Relaxed structures: CdS0.625Se0.375/Al0.125Ga0.875Sb on InAs(110)

Each layer is strained to the substrate's lattice, and an alloy is one quasirandom cell.

Bulk CdS0.625Se0.375, strained in its (110) plane (CdS0.625Se0.375), relaxed in r2SCAN+rVV10:
{"group": "Pm", "cell": {"a": 8.607, "b": 8.236, "c": 12.172, "beta": 90.0}, "sites": [["Cd", "1a", 0, 0, 0.0093], ["Cd", "1a", 0.0079, 0, 0.5005], ["Cd", "1a", 0.492, 0, 0.4913], ["Cd", "1a", 0.4998, 0, 0.0073], ["Cd", "1b", 0.0002, 0.5, 0.4946], ["Cd", "1b", 0.0074, 0.5, 0.0033], ["Cd", "1b", 0.4921, 0.5, 0.0013], ["Cd", "1b", 0.5004, 0.5, 0.4857], ["Cd", "2c", 0.2428, 0.2575, 0.749], ["Cd", "2c", 0.2493, 0.2506, 0.2491], ["Cd", "2c", 0.7503, 0.2573, 0.2434], ["Cd", "2c", 0.7576, 0.2504, 0.7433], ["S", "1a", 0.2465, 0, 0.3736], ["S", "1b", 0.2472, 0.5, 0.3745], ["S", "1b", 0.2481, 0.5, 0.8801], ["S", "1b", 0.7531, 0.5, 0.3743], ["S", "2c", 0.0023, 0.2529, 0.1306], ["S", "2c", 0.0028, 0.2528, 0.6235], ["S", "2c", 0.4975, 0.2529, 0.1303], ["Se", "1a", 0.2482, 0, 0.8801], ["Se", "1a", 0.7516, 0, 0.8803], ["Se", "1a", 0.753, 0, 0.3746], ["Se", "1b", 0.7515, 0.5, 0.8807], ["Se", "2c", 0.4977, 0.2528, 0.6249]]}

A superlattice of the two layers (4 Al, 32 Cd, 28 Ga, 20 S, 32 Sb and 12 Se atoms), relaxed in r2SCAN:
128
Lattice="8.6069 0 0 0 12.172 0 0 0 33.8243" pbc="T T T"
Cd 4.331 5.865 0.888
S 2.143 4.403 0.992
S 6.469 4.379 0.96
Cd 8.585 5.919 0.979
S 2.146 10.494 0.967
Se 6.462 10.513 1.006
Cd 0.064 12.058 0.986
Cd 4.24 12.05 1.006
Cd 6.456 2.732 2.961
Cd 6.519 8.79 3.049
Cd 2.091 8.868 2.973
S 0.019 1.366 3.092
S 4.283 1.365 3.113
Cd 2.149 2.792 3.055
S 0.027 7.355 3.119
Se 4.281 7.364 3.082
S 2.122 4.311 5.12
Se 6.481 4.321 5.097
Se 2.135 10.481 5.092
Se 6.471 10.482 5.103
Cd 4.237 5.743 5.165
Cd 0.065 5.851 5.188
Cd 4.302 12.025 5.181
Cd 0 12.058 5.172
S 0.018 1.36 7.249
Cd 6.456 2.741 7.227
Cd 2.147 2.801 7.191
S 0.02 7.364 7.249
Se 4.282 7.376 7.239
Cd 6.517 8.825 7.175
Cd 2.089 8.892 7.22
S 4.282 1.355 7.251
S 2.129 4.332 9.243
S 6.479 4.328 9.235
S 2.133 10.478 9.23
Se 6.467 10.482 9.247
Cd 4.307 5.696 9.291
Cd -0.001 5.792 9.286
Cd 0.061 11.98 9.285
Cd 4.236 11.954 9.285
Cd 6.455 2.73 11.225
Cd 2.089 8.877 11.22
S 0.02 1.359 11.323
S 4.281 1.351 11.32
Cd 2.148 2.801 11.287
S 0.024 7.35 11.332
Se 4.282 7.365 11.348
Cd 6.52 8.807 11.299
Se 6.481 4.319 13.345
Se 2.136 10.483 13.33
S 2.121 4.312 13.352
Cd 4.238 5.733 13.44
Cd 0.061 5.846 13.42
Se 6.47 10.483 13.355
Cd 4.303 12.011 13.398
Cd 8.606 12.035 13.395
S 0.009 1.4 15.503
S 4.291 1.369 15.495
Cd 2.175 2.904 15.505
S 0.01 7.418 15.488
Se 4.298 7.445 15.492
Cd 2.087 8.984 15.539
Cd 6.523 8.967 15.55
Cd 6.429 2.858 15.567
Al 0.004 0.227 17.473
Ga 4.299 0.15 17.525
Ga 0.003 6.242 17.539
Sb 2.146 4.718 17.592
Sb 6.461 4.721 17.609
Ga 4.302 6.212 17.628
Sb 2.133 10.839 17.582
Sb 6.474 10.844 17.575
Sb 4.305 1.744 19.673
Sb 8.605 1.739 19.686
Sb 8.605 7.839 19.673
Sb 4.306 7.853 19.706
Ga 2.144 3.268 19.779
Ga 6.463 3.274 19.796
Ga 2.146 9.379 19.767
Ga 6.461 9.385 19.758
Ga 4.307 0.227 21.852
Ga 8.604 0.222 21.856
Sb 2.156 4.801 21.919
Sb 6.451 4.794 21.941
Ga 4.306 6.327 21.868
Ga 8.605 6.32 21.851
Sb 2.152 10.873 21.936
Sb 6.455 10.868 21.931
Sb 4.308 1.736 24.038
Sb 8.599 1.745 24.026
Sb 0.001 7.826 24.038
Sb 4.302 7.825 24.047
Al 2.152 3.279 24.093
Ga 6.45 3.273 24.1
Ga 6.453 9.349 24.094
Ga 2.154 9.353 24.099
Ga 4.305 0.224 26.211
Al 8.605 0.233 26.209
Ga 4.305 6.312 26.212
Ga 8.606 6.317 26.213
Sb 2.151 4.789 26.282
Sb 6.456 4.783 26.271
Sb 2.157 10.867 26.267
Sb 6.45 10.865 26.258
Sb 4.304 1.741 28.382
Sb 0 1.752 28.389
Sb 4.308 7.83 28.368
Sb 8.603 7.834 28.377
Ga 2.156 9.351 28.443
Ga 6.452 9.361 28.434
Ga 2.155 3.273 28.458
Ga 6.452 3.276 28.453
Ga 0.005 0.241 30.547
Ga 0.007 6.319 30.531
Ga 4.298 6.324 30.518
Ga 4.3 0.244 30.554
Sb 2.156 4.789 30.629
Sb 6.453 4.794 30.625
Sb 2.153 10.874 30.618
Sb 6.456 10.885 30.6
Sb 0.021 1.701 32.727
Sb 4.29 1.702 32.742
Ga 6.463 3.184 32.749
Sb 0.007 7.762 32.728
Sb 4.298 7.769 32.704
Ga 6.459 9.264 32.696
Al 2.151 3.258 32.828
Ga 2.15 9.295 32.758
